Relaxed crystal structures

Mn3WO6 (R-3), relaxed in r2SCANh:
{"group": "R-3", "cell": {"a": 8.849, "c": 10.396}, "sites": [["Mn", "18f", 0.0394, 0.2689, 0.2099], ["W", "3a", 0, 0, 0], ["W", "3b", 0, 0, 0.5], ["O", "18f", 0.0188, 0.1817, 0.889], ["O", "18f", 0.0247, 0.1927, 0.3991]]}

MgMn2Mo3O12 (P2/c), relaxed in r2SCAN+U:
{"group": "P2/c", "cell": {"a": 4.762, "b": 17.241, "c": 4.935, "beta": 90.39}, "sites": [["Mg", "2e", 0, 0.0585, 0.25], ["Mn", "2e", 0, 0.3939, 0.25], ["Mn", "2e", 0, 0.7304, 0.25], ["Mo", "2f", 0.5, 0.2256, 0.25], ["Mo", "2f", 0.5, 0.5625, 0.25], ["Mo", "2f", 0.5, 0.8988, 0.25], ["O", "4g", 0.2443, 0.0395, 0.5978], ["O", "4g", 0.2478, 0.3737, 0.6012], ["O", "4g", 0.2474, 0.7105, 0.6019], ["O", "4g", 0.2849, 0.1284, 0.056], ["O", "4g", 0.2858, 0.4654, 0.0554], ["O", "4g", 0.2876, 0.8017, 0.0572]]}

KLuMnWO6 (P21), relaxed in r2SCAN+U:
{"group": "P2_1", "cell": {"a": 5.398, "b": 5.598, "c": 8.231, "beta": 90.92}, "sites": [["K", "2a", 0.2461, 0, 0.0048], ["Lu", "2a", 0.26, 0.0934, 0.5011], ["Mn", "2a", 0.2528, 0.5351, 0.7436], ["W", "2a", 0.2306, 0.5228, 0.2554], ["O", "2a", 0.063, 0.1935, 0.752], ["O", "2a", 0.0799, 0.2187, 0.2449], ["O", "2a", 0.1347, 0.4784, 0.4967], ["O", "2a", 0.2864, 0.532, 0.0367], ["O", "2a", 0.4291, 0.7973, 0.3263], ["O", "2a", 0.4712, 0.8329, 0.6704]]}
